Relaxed structures: Im-3m Na(111) on Cmcm Pd3Te2(021)

4 cells of Na(111) on 3 of Pd3Te2(021), with [1-10] along [100]; the film is strained by −0.6% and −1.8% in the plane and +1.1% along its normal. The learned potential PET-MAD placed the film on the substrate, for up to three pairs of terminations. DFT then relaxed up to 6 Å on each side of the interface, with the rest of the substrate held and the rest of the film rigid, and the same atoms of each slab alone.

The interface (Na40Pd54Te36), relaxed in r2SCAN+rVV10:
130
Lattice="-11.6248 0 0 -5.8124 -10.187 0 0 0 40.32" pbc="T T F"
Pd -9.684 -3.325 7.197
Pd -5.809 -3.325 7.197
Pd -1.934 -3.325 7.197
Te -11.623 -5.017 7.758
Te -7.748 -5.017 7.758
Te -3.873 -5.017 7.758
Te -9.691 -1.315 8.845
Te -5.816 -1.315 8.845
Te -1.941 -1.315 8.845
Pd -13.562 -6.638 8.858
Pd -9.687 -6.638 8.858
Pd -5.812 -6.638 8.858
Pd -13.566 -9.685 9.212
Pd -9.691 -9.685 9.212
Pd -5.816 -9.685 9.212
Pd -13.568 -4.019 9.829
Pd -9.693 -4.019 9.829
Pd -5.818 -4.019 9.829
Te -15.5 -8.006 10.156
Te -11.625 -8.006 10.156
Te -7.75 -8.006 10.156
Pd -11.624 -1.753 10.861
Pd -7.749 -1.753 10.861
Pd -3.875 -1.753 10.861
Te -11.629 -4.321 11.614
Te -7.754 -4.321 11.614
Te -3.879 -4.321 11.614
Pd -13.566 -6.227 11.654
Pd -9.691 -6.227 11.654
Pd -5.816 -6.227 11.654
Pd -13.565 -9.228 11.941
Pd -9.69 -9.228 11.941
Pd -5.815 -9.228 11.941
Te -9.687 -0.835 12.787
Te -5.812 -0.835 12.787
Te -1.938 -0.835 12.787
Pd -11.625 -2.657 13.698
Pd -7.75 -2.657 13.698
Pd -3.875 -2.657 13.698
Te -13.562 -7.557 13.941
Te -9.687 -7.557 13.941
Te -5.812 -7.557 13.941
Pd -11.625 -5.667 13.982
Pd -7.75 -5.667 13.982
Pd -3.875 -5.667 13.982
Pd -13.562 -10.152 14.746
Pd -9.687 -10.152 14.746
Pd -5.812 -10.152 14.746
Te -13.562 -3.952 15.269
Te -9.687 -3.952 15.269
Te -5.812 -3.952 15.269
Pd -15.5 -7.939 15.792
Pd -11.625 -7.939 15.792
Pd -7.75 -7.939 15.792
Pd -11.645 -2.264 16.513
Pd -7.716 -2.232 16.476
Pd -3.881 -2.225 16.526
Te -1.946 -0.34 16.474
Te -9.684 -0.405 16.649
Te -5.84 -0.322 16.637
Pd -7.806 -5.169 16.82
Pd -3.863 -5.214 16.81
Pd -11.613 -5.212 16.852
Te -5.758 -7.133 17.648
Te -9.629 -6.915 17.781
Te -13.671 -7.105 17.853
Pd -7.873 -8.867 18.513
Pd -15.477 -8.964 18.732
Pd -12.134 -9.1 18.813
Pd -1.837 -1.551 18.787
Te -3.692 -3.506 18.919
Te -7.7 -3.33 18.937
Te -11.708 -3.554 19.028
Pd -5.552 -1.637 19.019
Pd -7.387 -6.046 19.41
Pd -11.73 -6.337 19.48
Pd -4.056 -6.191 19.519
Pd -9.777 -1.828 19.822
Te -5.93 -9.969 20.212
Pd -9.646 -4.723 20.151
Te -9.843 -9.718 20.288
Pd -5.661 -4.08 20.52
Pd -13.641 -4.711 20.639
Te -13.801 -10.117 20.751
Pd -7.746 -8.151 21.183
Pd -15.475 -8.172 21.499
Pd -11.701 -8.175 21.544
Na -2.218 -1.88 21.517
Te -5.84 -6.401 21.797
Te -9.606 -6.533 22.134
Na -8.054 -3.508 22.06
Na -5.593 -1.398 22.058
Na -11.451 -4.147 22.492
Te -13.585 -6.505 22.667
Na -10.427 -0.77 22.712
Na -4.119 -4.269 23.139
Na -8.632 -9.408 23.502
Na -13.442 -9.409 23.733
Na -4.692 -7.723 24.379
Na -11.099 -7.301 24.666
Na -7.697 -6.014 24.683
Na -1.769 -2.351 25.05
Na -7.893 -2.414 25.182
Na -13.785 -5.818 25.934
Na -4.886 -0.813 25.988
Na -10.718 -0.616 26.235
Na -10.6 -4.243 27.018
Na -7.871 -9.005 27.149
Na -5.131 -4.265 27.085
Na -13.594 -9.208 27.356
Na -10.752 -7.531 28.436
Na -4.94 -7.531 28.436
Na -7.846 -2.437 28.436
Na -2.034 -2.437 28.436
Na -13.658 -5.826 29.697
Na -7.845 -5.826 29.697
Na -10.751 -0.732 29.697
Na -4.939 -0.732 29.697
Na -13.655 -9.216 30.987
Na -7.843 -9.216 30.987
Na -10.749 -4.122 30.987
Na -4.937 -4.122 30.987
Na -10.748 -7.504 31.985
Na -4.936 -7.504 31.985
Na -7.842 -2.411 31.985
Na -2.03 -2.411 31.985
Na -13.656 -5.794 33.219
Na -7.843 -5.794 33.219
Na -10.75 -0.701 33.219
Na -4.937 -0.701 33.219

The strained slab of Im-3m Na(111) alone (Na40), relaxed in r2SCAN+rVV10:
40
Lattice="-11.6248 0 0 -5.8124 -10.187 0 0 0 24" pbc="T T F"
Na -13.316 -8.55 6.666
Na -7.566 -8.547 6.653
Na -10.436 -3.518 6.669
Na -4.619 -3.483 6.666
Na -10.439 -0.089 7.939
Na -13.349 -5.178 8.008
Na -7.519 -5.179 8.003
Na -4.632 -0.1 7.999
Na -10.431 -6.899 8.892
Na -4.622 -6.907 8.882
Na -7.54 -1.801 8.884
Na -1.707 -1.797 8.886
Na -13.34 -8.603 10.216
Na -7.529 -8.606 10.214
Na -10.438 -3.513 10.216
Na -4.625 -3.512 10.217
Na -13.342 -5.223 11.533
Na -7.53 -5.225 11.525
Na -10.436 -0.129 11.502
Na -4.625 -0.128 11.524
Na -10.435 -6.929 12.564
Na -4.622 -6.929 12.564
Na -7.529 -1.836 12.564
Na -1.716 -1.836 12.564
Na -13.34 -8.634 13.825
Na -7.528 -8.634 13.825
Na -10.434 -3.541 13.825
Na -4.622 -3.541 13.825
Na -13.338 -5.244 15.115
Na -7.526 -5.244 15.115
Na -10.432 -0.151 15.115
Na -4.619 -0.151 15.115
Na -10.431 -6.956 16.113
Na -4.618 -6.956 16.113
Na -7.524 -1.862 16.113
Na -1.712 -1.862 16.113
Na -13.339 -8.666 17.347
Na -7.526 -8.666 17.347
Na -10.432 -3.572 17.347
Na -4.62 -3.572 17.347

The interface (Na40Pd54Te36), relaxed in r2SCAN+rVV10:
130
Lattice="-11.6248 0 0 -5.8124 -10.187 0 0 0 40.32" pbc="T T F"
Te -11.624 -4.984 7.381
Te -7.749 -4.984 7.381
Te -3.874 -4.984 7.381
Te -9.689 -1.392 8.24
Te -5.814 -1.392 8.24
Te -1.939 -1.392 8.24
Pd -13.562 -6.625 8.275
Pd -9.687 -6.625 8.275
Pd -5.812 -6.625 8.275
Pd -13.563 -9.766 8.651
Pd -9.688 -9.766 8.651
Pd -5.813 -9.766 8.651
Pd -13.564 -3.982 9.172
Pd -9.689 -3.982 9.172
Pd -5.814 -3.982 9.172
Te -15.499 -8.05 9.514
Te -11.624 -8.05 9.514
Te -7.749 -8.05 9.514
Pd -11.625 -1.788 10.282
Pd -7.75 -1.788 10.282
Pd -3.875 -1.788 10.282
Te -11.625 -4.337 11.027
Te -7.75 -4.337 11.027
Te -3.875 -4.337 11.027
Pd -13.562 -6.217 11.058
Pd -9.687 -6.217 11.058
Pd -5.812 -6.217 11.058
Pd -13.564 -9.25 11.367
Pd -9.689 -9.25 11.367
Pd -5.814 -9.25 11.367
Te -9.684 -0.884 12.179
Te -5.809 -0.884 12.179
Te -1.934 -0.884 12.179
Pd -11.625 -2.657 13.114
Pd -7.75 -2.657 13.114
Pd -3.875 -2.657 13.114
Te -13.562 -7.557 13.357
Te -9.687 -7.557 13.357
Te -5.812 -7.557 13.357
Pd -11.625 -5.667 13.399
Pd -7.75 -5.667 13.399
Pd -3.875 -5.667 13.399
Pd -13.562 -10.152 14.162
Pd -9.687 -10.152 14.162
Pd -5.812 -10.152 14.162
Te -13.562 -3.952 14.685
Te -9.687 -3.952 14.685
Te -5.812 -3.952 14.685
Pd -15.5 -7.939 15.208
Pd -11.625 -7.939 15.208
Pd -7.75 -7.939 15.208
Pd -11.625 -2.238 15.972
Pd -7.75 -2.238 15.972
Pd -3.875 -2.238 15.972
Te -9.687 -0.348 16.013
Te -5.812 -0.348 16.013
Te -1.937 -0.348 16.013
Pd -11.679 -5.272 16.246
Pd -3.858 -5.263 16.211
Pd -7.646 -5.226 16.251
Te -9.656 -6.978 17.115
Te -13.532 -7.325 17.187
Te -5.708 -7.083 17.287
Pd -7.746 -8.874 18.017
Pd -11.416 -8.824 18.033
Pd -15.415 -9.063 18.229
Te -11.755 -3.508 18.26
Te -7.599 -3.495 18.34
Te -3.974 -3.502 18.282
Pd -9.732 -1.786 18.309
Pd -2.079 -1.578 18.426
Pd -7.082 -0.861 18.558
Pd -3.669 -6.156 18.844
Pd -7.75 -6.193 18.883
Pd -11.802 -6.14 18.947
Pd -9.716 -4.347 19.586
Te -5.916 -10.123 19.838
Te -9.573 -9.747 19.824
Pd -5.731 -4.634 19.911
Pd -13.674 -3.942 20.003
Pd -4.867 -1.974 20.226
Pd -4.542 -7.941 20.743
Pd -7.517 -8.114 20.829
Pd -9.389 -0.489 20.789
Pd -11.609 -8.192 20.865
Te -13.725 -6.469 20.975
Te -9.663 -6.345 21.233
Te -6.862 -0.428 21.204
Pd -2.273 -1.275 21.29
Na -11.285 -2.758 21.439
Na -7.746 -3.392 21.461
Te -6.014 -6.162 22.089
Na -3.713 -4.091 22.219
Na -14.263 -8.666 22.81
Na -5.889 -9.642 22.871
Na -9.433 -8.946 22.905
Na -4.961 -1.416 23.277
Na -11.929 -5.941 23.426
Na -8.337 -5.688 24.019
Na -8.634 -1.44 23.975
Na -1.758 -2.004 24.331
Na -4.576 -6.771 24.744
Na -5.041 -3.544 25.943
Na -12.967 -8.631 25.985
Na -7.6 -8.645 26.033
Na -10.496 -3.587 26.006
Na -13.496 -5.193 26.94
Na -10.395 -0.035 26.872
Na -4.53 -0.282 27.009
Na -7.591 -5.272 27.388
Na -10.458 -6.949 28.267
Na -4.645 -6.949 28.267
Na -7.552 -1.856 28.267
Na -1.739 -1.856 28.267
Na -13.363 -8.654 29.528
Na -7.551 -8.654 29.528
Na -10.457 -3.561 29.528
Na -4.645 -3.561 29.528
Na -13.361 -5.264 30.818
Na -7.549 -5.264 30.818
Na -10.455 -0.171 30.818
Na -4.642 -0.171 30.818
Na -10.454 -6.976 31.816
Na -4.641 -6.976 31.816
Na -7.548 -1.882 31.816
Na -1.735 -1.882 31.816
Na -13.362 -8.686 33.05
Na -7.549 -8.686 33.05
Na -10.456 -3.592 33.05
Na -4.643 -3.592 33.05
